Relaxed structures: Pnma Bi2S3(100) on P21/m Bi2In4S9(001)

1 cell of Bi2S3(100) on 1 of Bi2In4S9(001), with [010] along [010]; the film is strained by +0.2% and −1.5% in the plane and +0.9% along its normal. The learned potential PET-MAD placed the film on the substrate, for up to three pairs of terminations. DFT then relaxed up to 6 Å on each side of the interface, with the rest of the substrate held and the rest of the film rigid, and the same atoms of each slab alone.

The interface (24 Bi, 16 In and 60 S atoms), relaxed in r2SCAN+rVV10:
100
Lattice="3.9248 0 0 0 11.127 0 0 0 69.12" pbc="T T F"
S 2.253 0.038 7.092
In 1.527 2.415 7.538
S 3.44 3.932 7.514
In 0.333 10.594 8.741
S 0.827 8.088 8.85
S 0.979 1.736 9.883
In 3.086 3.481 10.359
Bi 2.799 7.756 10.693
S 2.897 10.298 10.926
S 1.104 5.033 11.05
S 2.944 2.372 12.667
S 0.981 8.262 13.009
Bi 0.981 10.908 13.184
In 0.981 3.938 13.489
S 2.944 5.41 14.514
In 2.944 7.962 14.901
S 2.944 10.596 14.985
S 0.981 2.639 15.838
S 0.981 7.976 16.508
In 2.944 3.929 16.627
Bi 0.981 10.96 18.381
S 2.944 1.674 18.726
S 2.944 5.205 18.712
In 0.981 6.854 18.754
S 2.944 8.853 19.104
S 0.981 10.969 20.969
In 2.944 1.841 21.319
S 0.981 7.021 21.347
S 0.981 3.49 21.361
Bi 2.944 8.863 21.692
In 0.981 4.766 23.446
S 2.944 0.719 23.565
S 2.944 6.057 24.235
S 0.981 9.226 25.088
In 0.981 0.733 25.172
S 0.981 3.285 25.559
In 2.944 4.758 26.584
Bi 2.944 8.914 26.889
S 2.944 0.433 27.064
S 0.981 6.323 27.406
S 2.944 3.588 28.865
S 0.981 9.478 29.207
Bi 0.981 0.997 29.382
In 0.981 5.153 29.688
S 2.944 6.626 30.712
In 2.944 9.178 31.1
S 2.944 0.685 31.183
S 0.981 3.854 32.036
S 0.981 9.192 32.706
In 2.944 5.145 32.825
Bi 0.986 0.987 34.499
S 2.948 2.843 34.706
S 2.947 6.414 34.928
In 0.985 8.064 34.994
S 2.947 10.064 35.267
S 0.986 1.138 37.107
In 2.953 3.161 37.213
S 0.991 4.701 37.624
S 0.986 8.284 37.608
Bi 2.948 10.12 37.839
S 2.954 2.393 39.811
Bi 0.992 4.141 40.4
S 0.994 10.572 40.721
S 2.954 5.951 41.725
Bi 2.955 0.637 42.061
Bi 0.994 7.97 42.546
S 0.993 2.941 42.886
S 2.955 9.444 43.701
Bi 2.949 4.649 44.061
S 0.993 6.554 44.733
S 2.967 1.068 45.561
Bi 1.004 10.4 46.183
S 1.006 3.884 46.603
S 2.969 8.622 47.476
Bi 2.967 2.549 47.829
Bi 1.006 6.435 48.21
S 1.006 0.369 48.563
S 2.971 5.109 49.442
Bi 2.971 9.71 49.862
S 1.007 7.914 50.48
S 2.968 2.354 51.301
Bi 1.006 4.147 51.927
S 1.003 10.664 52.343
S 2.965 5.927 53.219
Bi 2.967 0.87 53.569
Bi 1.004 8.112 53.954
S 1.004 3.051 54.307
S 2.964 9.441 55.18
Bi 2.964 4.835 55.599
S 1.003 6.633 56.222
S 2.972 1.041 57.024
Bi 1.009 10.348 57.676
S 1.006 3.874 58.077
S 2.971 8.582 58.934
Bi 2.969 2.479 59.261
Bi 1.007 6.193 59.866
S 1.008 0.381 60.035
S 2.969 4.965 61.096
Bi 2.973 9.568 61.281
S 1.009 7.927 62.048

The strained slab of Pnma Bi2S3(100) alone (16 Bi and 24 S atoms), relaxed in r2SCAN+rVV10:
40
Lattice="3.9248 0 0 0 11.127 0 0 0 35.84" pbc="T T F"
S 2.984 2.324 6.774
Bi 1.022 3.969 7.541
S 1.02 10.5 7.718
S 2.983 5.928 8.773
Bi 2.983 0.607 8.946
Bi 1.02 8.028 9.565
S 1.021 3.002 9.889
S 2.983 9.423 10.741
Bi 2.984 4.776 11.136
S 1.021 6.599 11.797
S 2.98 1.058 12.587
Bi 1.017 10.39 13.209
S 1.019 3.874 13.629
S 2.982 8.613 14.502
Bi 2.981 2.539 14.855
Bi 1.019 6.425 15.236
S 1.019 0.36 15.589
S 2.984 5.099 16.468
Bi 2.984 9.701 16.888
S 1.02 7.904 17.506
S 2.981 2.345 18.327
Bi 1.019 4.138 18.953
S 1.016 10.654 19.369
S 2.978 5.918 20.245
Bi 2.98 0.86 20.594
Bi 1.017 8.102 20.98
S 1.017 3.041 21.333
S 2.977 9.432 22.206
Bi 2.977 4.826 22.625
S 1.016 6.624 23.248
S 2.985 1.032 24.05
Bi 1.022 10.339 24.702
S 1.019 3.865 25.103
S 2.984 8.573 25.959
Bi 2.982 2.469 26.287
Bi 1.02 6.183 26.892
S 1.021 0.372 27.061
S 2.982 4.955 28.122
Bi 2.986 9.558 28.306
S 1.023 7.917 29.074

The interface (24 Bi, 16 In and 60 S atoms), relaxed in r2SCAN+rVV10:
100
Lattice="3.9248 0 0 0 11.127 0 0 0 69.12" pbc="T T F"
S 2.934 2.212 6.962
S 0.987 8.761 7.477
In 0.974 3.622 7.844
S 2.939 5.414 8.26
Bi 0.988 0.069 8.377
In 2.947 7.975 9.077
S 2.95 10.498 10.036
S 0.979 2.996 10.32
S 0.984 7.207 10.626
In 2.941 4.548 10.705
Bi 0.981 10.96 12.751
S 2.944 1.674 13.096
S 2.944 5.205 13.082
In 0.981 6.854 13.124
S 2.944 8.853 13.473
S 0.981 10.969 15.339
In 2.944 1.841 15.689
S 0.981 3.49 15.731
S 0.981 7.021 15.716
Bi 2.944 8.863 16.062
In 0.981 4.766 17.816
S 2.944 0.719 17.935
S 2.944 6.057 18.605
In 0.981 0.733 19.542
S 0.981 9.226 19.458
S 0.981 3.285 19.929
In 2.944 4.758 20.954
Bi 2.944 8.914 21.259
S 2.944 0.433 21.434
S 0.981 6.323 21.776
S 2.944 3.588 23.235
S 0.981 9.478 23.577
Bi 0.981 0.997 23.752
In 0.981 5.153 24.058
S 2.944 6.626 25.082
In 2.944 9.178 25.47
S 2.944 0.685 25.553
S 0.981 3.854 26.406
S 0.981 9.192 27.076
In 2.944 5.145 27.195
Bi 0.981 1.049 28.949
S 2.944 2.89 29.295
S 2.944 6.421 29.28
In 0.981 8.07 29.322
S 2.944 10.069 29.672
S 0.981 1.058 31.538
In 2.944 3.057 31.887
S 0.981 4.706 31.93
S 0.981 8.237 31.915
Bi 2.944 10.078 32.26
In 0.985 5.459 34.266
S 2.946 2.626 34.371
S 2.947 6.946 34.802
S 0.985 10.491 34.901
In 0.985 1.863 35.899
S 0.985 4.449 36.635
Bi 2.947 9.776 36.552
In 2.948 6.06 37.279
S 2.948 1.085 37.516
S 0.986 7.794 37.882
S 2.953 5.204 39.799
Bi 0.99 6.868 40.64
S 0.991 2.128 40.742
S 2.953 8.707 41.86
Bi 2.954 3.258 42.047
Bi 0.992 10.727 42.665
S 0.992 5.707 43.045
S 2.954 1.098 43.801
Bi 2.951 7.41 44.213
S 0.992 9.333 44.863
S 2.958 3.853 45.695
Bi 0.995 2.058 46.316
S 0.998 6.67 46.737
S 2.961 0.281 47.609
Bi 2.959 5.334 47.963
Bi 0.997 9.22 48.343
S 0.998 3.155 48.697
S 2.962 7.895 49.575
Bi 2.962 1.369 49.996
S 0.998 10.699 50.613
S 2.959 5.14 51.434
Bi 0.997 6.933 52.06
S 0.995 2.322 52.476
S 2.957 8.713 53.353
Bi 2.958 3.656 53.702
Bi 0.995 10.897 54.088
S 0.995 5.837 54.44
S 2.955 1.1 55.313
Bi 2.955 7.621 55.733
S 0.995 9.419 56.356
S 2.963 3.827 57.157
Bi 1 2.007 57.81
S 0.998 6.66 58.21
S 2.962 0.241 59.067
Bi 2.96 5.265 59.394
Bi 0.998 8.979 60
S 0.999 3.167 60.169
S 2.96 7.75 61.229
Bi 2.964 1.226 61.414
S 1.001 10.712 62.181

The interface (24 Bi, 16 In and 60 S atoms), relaxed in r2SCAN+rVV10:
100
Lattice="3.9248 0 0 0 11.127 0 0 0 76.8" pbc="T T F"
Bi 0.971 10.991 8.832
S 2.934 1.51 9.193
S 0.973 10.216 11.196
In 2.935 0.742 12.098
S 0.974 2.454 12.119
In 0.979 3.542 14.289
S 2.941 10.638 14.257
S 2.941 4.879 14.954
S 0.98 8.017 15.871
In 0.979 10.613 15.884
S 0.981 2.07 16.318
In 2.944 3.542 17.342
Bi 2.944 7.698 17.647
S 2.944 10.344 17.822
S 0.981 5.108 18.164
S 2.944 2.372 19.623
S 0.981 8.262 19.965
Bi 0.981 10.908 20.14
In 0.981 3.938 20.446
S 2.944 5.41 21.47
In 2.944 7.962 21.858
S 2.944 10.596 21.941
S 0.981 2.639 22.794
S 0.981 7.976 23.464
In 2.944 3.929 23.584
Bi 0.981 10.96 25.337
S 2.944 1.674 25.683
S 2.944 5.205 25.668
In 0.981 6.854 25.71
S 2.944 8.853 26.06
S 0.981 10.969 27.926
In 2.944 1.841 28.276
S 0.981 3.49 28.318
S 0.981 7.021 28.303
Bi 2.944 8.863 28.649
In 0.981 4.766 30.402
S 2.944 0.719 30.521
S 2.944 6.057 31.191
S 0.981 9.226 32.044
In 0.981 0.733 32.128
S 0.981 3.285 32.516
In 2.944 4.758 33.54
Bi 2.944 8.914 33.846
S 2.944 0.433 34.021
S 0.981 6.323 34.363
S 2.944 3.588 35.821
S 0.981 9.478 36.163
Bi 0.981 0.997 36.339
In 0.981 5.153 36.644
S 2.942 6.695 37.599
S 2.943 0.714 38.115
In 2.939 9.253 38.086
S 0.979 3.898 39.05
In 2.941 5.269 39.658
S 0.975 9.221 39.716
S 2.933 6.309 41.856
In 0.968 8.031 41.878
S 2.925 9.751 42.707
S 0.959 7.331 44.67
Bi 2.922 9.04 45.076
S 2.906 2.882 45.632
Bi 0.943 4.581 46.391
S 0.947 11.085 46.604
S 2.906 6.376 47.718
Bi 2.909 1.292 47.801
Bi 0.944 8.51 48.521
S 0.943 3.477 48.766
S 2.906 9.945 49.614
Bi 2.906 5.213 50.056
S 0.943 7.06 50.709
S 2.899 1.556 51.503
Bi 0.936 10.888 52.125
S 0.939 4.372 52.545
S 2.902 9.111 53.418
Bi 2.9 3.037 53.771
Bi 0.938 6.923 54.151
S 0.939 0.858 54.505
S 2.903 5.597 55.384
Bi 2.904 10.198 55.804
S 0.939 8.402 56.421
S 2.9 2.842 57.242
Bi 0.938 4.635 57.868
S 0.936 0.025 58.285
S 2.898 6.415 59.161
Bi 2.899 1.358 59.51
Bi 0.936 8.6 59.896
S 0.936 3.539 60.248
S 2.896 9.93 61.121
Bi 2.896 5.324 61.541
S 0.936 7.122 62.164
S 2.904 1.53 62.965
Bi 0.941 10.837 63.618
S 0.939 4.362 64.019
S 2.904 9.07 64.875
Bi 2.901 2.967 65.203
Bi 0.939 6.681 65.808
S 0.94 0.869 65.977
S 2.901 5.453 67.037
Bi 2.905 10.056 67.222
S 0.942 8.415 67.99
